Relaxed structures: Fd-3m NdMg2(100) on F-43m AlSb(100)

1 cell of NdMg2(100) on 2 of AlSb(100), with [01-1] along [001]; the film is strained by +0.8% and +0.8% in the plane and −0.4% along its normal. The learned potential PET-MAD placed the film on the substrate, for up to three pairs of terminations. DFT then relaxed up to 6 Å on each side of the interface, with the rest of the substrate held and the rest of the film rigid, and the same atoms of each slab alone.

The interface (16 Al, 12 Mg, 6 Nd and 16 Sb atoms), relaxed in r2SCAN+rVV10:
50
Lattice="4.3594 4.3594 0 -4.3594 4.3594 0 0 0 48" pbc="T T F"
Sb -1.899 4.371 6.59
Sb 1.915 4.372 6.585
Al 0.007 0.039 7.323
Al -2.176 2.189 8.171
Al -2.163 6.553 8.171
Sb 0.01 2.143 9.762
Sb 0.01 6.577 9.768
Al 0 0 11.301
Al 0 4.359 11.301
Sb -2.18 4.359 12.842
Sb 2.18 4.359 12.842
Al -2.18 2.18 14.383
Al 2.18 2.18 14.383
Sb 0 2.18 15.925
Sb 0 6.539 15.925
Al 0 0 17.466
Al 0 4.359 17.466
Sb -2.18 4.359 19.007
Sb 2.18 4.359 19.007
Al -2.18 2.18 20.548
Al 2.18 2.18 20.548
Sb 0 2.18 22.09
Sb 0 6.539 22.09
Al 0 0 23.631
Al 0 4.359 23.631
Sb 2.197 4.368 25.083
Sb -2.207 4.295 25.263
Al 2.137 2.258 26.647
Al 1.975 6.376 26.791
Sb -0.069 2.458 28.142
Al 0.848 5.267 28.86
Sb -0.955 7.404 28.898
Nd -2.388 4.363 29.199
Mg 3.094 5.432 30.686
Mg 1.042 3.213 30.822
Nd -0.083 6.395 31.755
Mg -1.219 3.189 32.848
Mg -3.391 5.313 32.817
Nd 2.084 4.238 34.04
Mg -1.207 5.344 35.027
Mg 0.973 7.525 35.027
Nd -0.118 2.077 36.107
Mg 3.154 3.164 37.201
Mg 0.969 5.344 37.197
Nd -2.302 4.256 38.402
Mg 0.983 3.178 39.367
Mg 3.135 5.33 39.365
Nd -0.123 6.436 40.398
Mg 0.978 0.978 41.424
Mg -1.217 3.172 41.43

The strained slab of Fd-3m NdMg2(100) alone (12 Mg and 6 Nd atoms), relaxed in r2SCAN+rVV10:
18
Lattice="4.3594 4.3594 0 -4.3594 4.3594 0 0 0 25.6" pbc="T T F"
Nd -2.283 4.259 7.094
Mg 1.013 3.196 7.816
Mg 3.138 5.321 7.817
Nd -0.103 6.438 8.938
Mg -1.198 3.175 10.008
Mg -3.368 5.345 10.009
Nd 2.076 4.259 11.08
Mg -1.192 5.349 12.17
Mg 0.989 7.53 12.17
Nd -0.102 2.082 13.25
Mg 0.985 5.348 14.339
Mg -1.19 7.527 14.344
Nd -2.287 4.261 15.545
Mg 0.999 3.182 16.509
Mg 3.151 5.335 16.508
Nd -0.107 6.441 17.541
Mg -1.201 3.176 18.573
Mg -3.365 5.342 18.567

The interface (16 Al, 12 Mg, 6 Nd and 16 Sb atoms), relaxed in r2SCAN+rVV10:
50
Lattice="4.3594 4.3594 0 -4.3594 4.3594 0 0 0 50.4" pbc="T T F"
Sb 2.084 4.363 6.838
Al 2.196 5.917 8.846
Al 2.192 2.814 8.852
Sb 0.013 2.181 10.248
Sb 0.017 6.556 10.241
Al -4.339 4.366 11.804
Al -0.022 4.369 11.792
Sb -2.18 4.359 13.332
Sb 2.18 4.359 13.332
Al -2.18 2.18 14.873
Al 2.18 2.18 14.873
Sb 0 2.18 16.415
Sb 0 6.539 16.415
Al 0 0 17.956
Al 0 4.359 17.956
Sb -2.18 4.359 19.497
Sb 2.18 4.359 19.497
Al -2.18 2.18 21.039
Al 2.18 2.18 21.039
Sb 0 2.18 22.58
Sb 0 6.539 22.58
Al 0 0 24.121
Al 0 4.359 24.121
Sb -2.18 4.359 25.663
Sb 2.18 4.359 25.663
Al -2.133 2.21 27.18
Al -2.205 6.513 27.219
Sb 0.028 6.426 28.672
Sb -0.028 2.039 28.806
Al 3.705 4.144 30.234
Al 0.954 3.436 30.919
Sb -1.338 5.179 31.165
Nd 1.909 6.539 31.325
Mg 0.678 1.074 32.777
Mg 2.991 3.162 32.9
Nd -0.198 4.231 33.898
Mg 2.985 5.382 34.976
Mg 0.859 7.561 34.964
Nd 1.913 2.088 36.135
Mg -1.36 3.199 37.15
Mg 0.82 5.38 37.15
Nd 4.089 4.292 38.23
Mg 0.817 3.199 39.32
Mg -1.358 5.378 39.324
Nd 1.904 6.47 40.525
Mg 0.83 1.032 41.49
Mg 2.982 3.185 41.488
Nd -0.276 4.291 42.521
Mg 0.826 7.552 43.548
Mg 2.99 5.386 43.553

The interface (16 Al, 12 Mg, 6 Nd and 16 Sb atoms), relaxed in r2SCAN+rVV10:
50
Lattice="4.3594 4.3594 0 -4.3594 4.3594 0 0 0 50.4" pbc="T T F"
Sb 2.084 4.363 6.522
Al 2.192 2.814 8.537
Al 2.196 5.917 8.531
Sb 0.013 2.181 9.932
Sb 0.017 6.556 9.926
Al -4.339 4.366 11.489
Al -0.022 4.369 11.477
Sb -2.18 4.359 13.017
Sb 2.18 4.359 13.017
Al -2.18 2.18 14.558
Al 2.18 2.18 14.558
Sb 0 2.18 16.099
Sb 0 6.539 16.099
Al 0 0 17.641
Al 0 4.359 17.641
Sb -2.18 4.359 19.182
Sb 2.18 4.359 19.182
Al -2.18 2.18 20.723
Al 2.18 2.18 20.723
Sb 0 2.18 22.265
Sb 0 6.539 22.265
Al 0 0 23.806
Al 0 4.359 23.806
Sb -2.18 4.359 25.347
Sb 2.18 4.359 25.347
Al -2.141 6.498 26.902
Al 2.152 6.56 26.89
Sb 0.009 2.492 28.306
Sb 0.022 6.386 28.552
Al 3.954 4.501 29.414
Al 1.314 5.001 30.63
Mg -0.232 2.392 31.113
Sb -2.63 4.479 31.401
Nd -1.179 7.382 31.987
Mg 2.021 6.506 33.24
Mg -0.103 4.312 33.262
Nd 0.903 1.064 34.361
Mg 2.079 4.279 35.376
Mg -0.137 6.479 35.376
Nd -1.221 3.227 36.502
Mg 2.066 2.094 37.567
Mg 4.244 4.273 37.567
Nd 0.968 5.37 38.637
Mg -0.114 2.091 39.737
Mg -2.292 4.268 39.741
Nd 3.131 3.202 40.871
Mg -0.107 4.261 41.945
Mg 2.066 6.437 41.944
Nd -3.371 5.341 42.86
Mg 2.285 4.044 43.87

The strained slab of Fd-3m NdMg2(100) alone (12 Mg and 6 Nd atoms), relaxed in r2SCAN+rVV10:
18
Lattice="4.3594 4.3594 0 -4.3594 4.3594 0 0 0 25.92" pbc="T T F"
Mg 0.253 1.696 6.71
Nd -1.187 7.495 7.817
Mg -0.105 4.212 8.589
Mg 2.096 6.413 8.588
Nd -3.373 5.322 9.719
Mg 2.083 4.227 10.824
Mg -0.085 6.396 10.814
Nd -1.185 3.136 11.905
Mg -2.263 6.397 12.96
Mg -0.085 8.576 12.96
Nd 0.999 5.313 14.03
Mg -0.084 2.034 15.13
Mg -2.261 4.211 15.135
Nd -1.198 7.505 16.264
Mg -0.076 4.204 17.339
Mg 2.096 6.38 17.337
Nd -3.341 5.284 18.253
Mg 2.316 3.987 19.263
